Relaxed structures: GaN/In0.125Al0.625Ga0.25N on GaN(10−10)

Each layer is strained to the substrate's lattice, and an alloy is one quasirandom cell.

A superlattice of the two layers (Al20Ga40In4N64), relaxed in r2SCAN:
128
Lattice="10.362 0 0 0 6.364 0 0 0 21.9879" pbc="T T T"
N 0.672 1.577 0.889
Ga 3.87 1.59 0.864
N 5.828 1.589 0.893
Ga 9.07 1.586 0.896
N 0.675 4.786 0.896
Ga 3.868 4.772 0.868
N 5.824 4.774 0.9
Ga 9.074 4.776 0.92
Ga 1.297 0.001 1.83
N 3.25 0 1.807
Ga 6.468 0 1.819
N 8.424 0.003 1.823
Ga 1.292 3.18 1.811
N 3.246 3.18 1.804
Ga 6.469 3.181 1.813
N 8.428 3.177 1.816
Ga 3.885 3.182 3.65
N 0.655 0 3.659
Ga 9.064 0 3.655
N 0.657 3.182 3.651
N 5.836 3.182 3.655
Ga 9.065 3.181 3.652
Ga 3.887 6.363 3.652
N 5.836 6.363 3.659
Ga 1.298 1.59 4.569
N 3.249 1.59 4.578
Ga 6.471 1.591 4.577
N 8.423 1.592 4.56
Ga 1.295 4.773 4.573
N 3.249 4.773 4.582
Ga 6.472 4.772 4.581
N 8.426 4.772 4.57
N 0.658 1.587 6.402
Ga 3.884 1.589 6.424
N 5.833 1.59 6.416
Ga 9.067 1.591 6.387
N 0.656 4.777 6.407
Ga 3.886 4.774 6.43
N 5.838 4.774 6.424
Ga 9.062 4.774 6.407
Ga 1.294 0.002 7.332
Ga 6.474 0.004 7.346
N 8.428 0.013 7.309
Ga 1.297 3.18 7.308
Ga 6.472 3.178 7.341
N 8.424 3.17 7.302
N 3.247 0.002 7.363
N 3.249 3.18 7.357
Ga 9.066 0.017 9.142
N 0.663 3.184 9.132
Ga 9.065 3.168 9.132
N 0.669 0.001 9.18
Ga 3.881 0.01 9.211
N 5.827 0.015 9.186
Ga 3.883 3.171 9.204
N 5.827 3.168 9.18
N 8.364 4.772 9.929
Ga 1.292 1.616 10.085
Ga 6.469 1.594 10.126
N 8.423 1.594 10.103
Ga 1.348 4.752 10.052
Ga 6.434 4.771 10.092
N 3.261 1.592 10.189
N 3.307 4.77 10.169
N 0.58 1.705 11.879
N 0.757 4.671 11.864
In 9.014 4.76 11.925
Al 3.946 1.6 11.968
N 5.838 1.602 11.986
Ga 8.995 1.61 11.975
Al 3.947 4.757 11.967
N 5.865 4.763 11.988
In 1.357 0.027 12.866
Al 6.417 0.015 12.885
Ga 1.346 3.172 12.875
N 3.328 3.173 12.873
Al 6.424 3.168 12.895
N 3.484 6.363 12.872
N 8.323 0.087 12.968
N 8.305 3.099 12.986
Al 9.03 0.011 14.711
N 0.651 3.18 14.74
Al 3.858 3.185 14.706
N 5.756 3.19 14.672
Al 9.058 3.173 14.698
Al 3.907 6.356 14.715
N 5.796 6.355 14.681
N 0.585 0.008 14.833
N 8.395 1.6 15.476
Al 1.323 1.581 15.596
N 3.26 1.583 15.588
Ga 6.446 1.597 15.581
Al 1.27 4.788 15.61
N 3.222 4.777 15.6
Ga 6.47 4.766 15.595
N 8.444 4.765 15.567
N 0.784 1.51 17.36
Al 3.93 1.576 17.405
Al 3.931 4.779 17.397
N 5.83 4.78 17.447
N 0.602 4.864 17.358
N 5.856 1.582 17.465
In 9.033 1.581 17.473
Ga 9.004 4.786 17.456
N 3.483 3.184 18.313
Ga 1.345 6.348 18.349
N 3.327 6.35 18.309
In 1.358 3.213 18.403
Al 6.41 3.201 18.357
Al 6.417 6.344 18.358
N 8.32 3.287 18.482
N 8.3 6.259 18.486
Al 3.851 6.359 20.138
N 5.754 6.36 20.134
Al 3.904 3.181 20.156
N 5.796 3.183 20.152
Al 9.02 3.204 20.23
Al 9.052 6.34 20.2
N 0.632 6.36 20.207
N 0.565 3.184 20.367
N 3.198 1.593 20.985
Ga 6.468 1.58 21.043
N 8.441 1.578 21.028
N 3.198 4.766 20.99
Al 1.267 1.58 21.092
Al 1.27 4.782 21.101
Ga 6.468 4.782 21.054
N 8.437 4.785 21.081
